Relaxed crystal structures

ZnBe2N2 (P63mc), relaxed in r2SCAN:
{"group": "P6_3mc", "cell": {"a": 2.95, "c": 10.846}, "sites": [["Zn", "2b", "1/3", "2/3", 0], ["Be", "2b", "1/3", "2/3", 0.3321], ["Be", "2a", 0, 0, 0.1977], ["N", "2b", "1/3", "2/3", 0.1767], ["N", "2a", 0, 0, 0.3835]]}

ZnBe2N2 (P-3m1), relaxed in r2SCAN:
{"group": "P-3m1", "cell": {"a": 2.952, "c": 11.024}, "sites": [["Zn", "2d", "1/3", "2/3", 0.0988], ["Be", "2d", "1/3", "2/3", 0.4317], ["Be", "2c", 0, 0, 0.2875], ["N", "2d", "1/3", "2/3", 0.2821], ["N", "1a", 0, 0, 0], ["N", "1b", 0, 0, 0.5]]}

Mg2BeN2 (P21/c), relaxed in r2SCAN:
{"group": "P2_1/c", "cell": {"a": 6.5, "b": 5.419, "c": 5.265, "beta": 96.03}, "sites": [["Be", "4e", 0.1166, 0.0904, 0.147], ["Mg", "4e", 0.4272, 0.2337, 0.9686], ["Mg", "4e", 0.1696, 0.6557, 0.0598], ["N", "4e", 0.0853, 0.1273, 0.8011], ["N", "4e", 0.3563, 0.9444, 0.2489]]}

ZnBe2N2 (Pnma), relaxed in r2SCAN:
{"group": "Pnma", "cell": {"a": 10.687, "b": 2.96, "c": 5.154}, "sites": [["Zn", "4c", 0.0876, 0.25, 0.1074], ["Be", "4c", 0.4249, 0.25, 0.0605], ["Be", "4c", 0.2212, 0.25, 0.7144], ["N", "4c", 0.2664, 0.25, 0.043], ["N", "4c", 0.0213, 0.25, 0.7179]]}

B2CN2 (R3m), relaxed in r2SCAN:
{"group": "R3m", "cell": {"a": 2.547, "c": 62.477}, "sites": [["C", "3a", 0, 0, 0], ["C", "3a", 0, 0, 0.6747], ["C", "3a", 0, 0, 0.6997], ["C", "3a", 0, 0, 0.3743], ["N", "3a", 0, 0, 0.3989], ["B", "3a", 0, 0, 0.074], ["N", "3a", 0, 0, 0.0988], ["B", "3a", 0, 0, 0.774], ["N", "3a", 0, 0, 0.7987], ["B", "3a", 0, 0, 0.474], ["N", "3a", 0, 0, 0.4987], ["B", "3a", 0, 0, 0.174], ["N", "3a", 0, 0, 0.1987], ["B", "3a", 0, 0, 0.8739], ["N", "3a", 0, 0, 0.8986], ["B", "3a", 0, 0, 0.5739], ["N", "3a", 0, 0, 0.5986], ["B", "3a", 0, 0, 0.2739], ["N", "3a", 0, 0, 0.2986], ["B", "3a", 0, 0, 0.9738]]}

ZnBe2N2 (I-4m2), relaxed in r2SCAN:
{"group": "I-4m2", "cell": {"a": 3.038, "c": 38.034}, "sites": [["Zn", "2a", 0, 0, 0], ["Zn", "4e", 0, 0, 0.6204], ["Zn", "2d", 0, 0.5, 0.75], ["Be", "4e", 0, 0, 0.0642], ["Be", "4e", 0, 0, 0.5562], ["Be", "4e", 0, 0, 0.6832], ["Be", "4e", 0, 0, 0.1792], ["N", "4f", 0, 0.5, 0.0372], ["N", "4f", 0, 0.5, 0.5832], ["N", "4f", 0, 0.5, 0.158], ["N", "4f", 0, 0.5, 0.7024]]}

ZnBe2N2 (Immm), relaxed in BEEF-vdW:
{"group": "Immm", "cell": {"a": 3.078, "b": 3.067, "c": 29.265}, "sites": [["Zn", "2a", 0, 0, 0], ["Zn", "4j", 0.5, 0, 0.1706], ["Be", "4j", 0.5, 0, 0.088], ["Be", "4j", 0.5, 0, 0.4072], ["Be", "4j", 0.5, 0, 0.2547], ["N", "4i", 0, 0, 0.0628], ["N", "4i", 0, 0, 0.3793], ["N", "4i", 0, 0, 0.22]]}

ZnBe2N2 (I-4m2), relaxed in BEEF-vdW:
{"group": "I-4m2", "cell": {"a": 3.083, "c": 19.935}, "sites": [["Zn", "2a", 0, 0, 0], ["Zn", "2d", 0, 0.5, 0.75], ["Be", "4e", 0, 0, 0.121], ["Be", "4e", 0, 0, 0.6135], ["N", "4f", 0, 0.5, 0.073], ["N", "4f", 0, 0.5, 0.6578]]}

ZnBe2N2 (I-4m2), relaxed in r2SCAN:
{"group": "I-4m2", "cell": {"a": 3.054, "c": 19.666}, "sites": [["Zn", "2a", 0, 0, 0], ["Zn", "2d", 0, 0.5, 0.75], ["Be", "4e", 0, 0, 0.1211], ["Be", "4e", 0, 0, 0.6132], ["N", "4f", 0, 0.5, 0.0725], ["N", "4f", 0, 0.5, 0.6579]]}
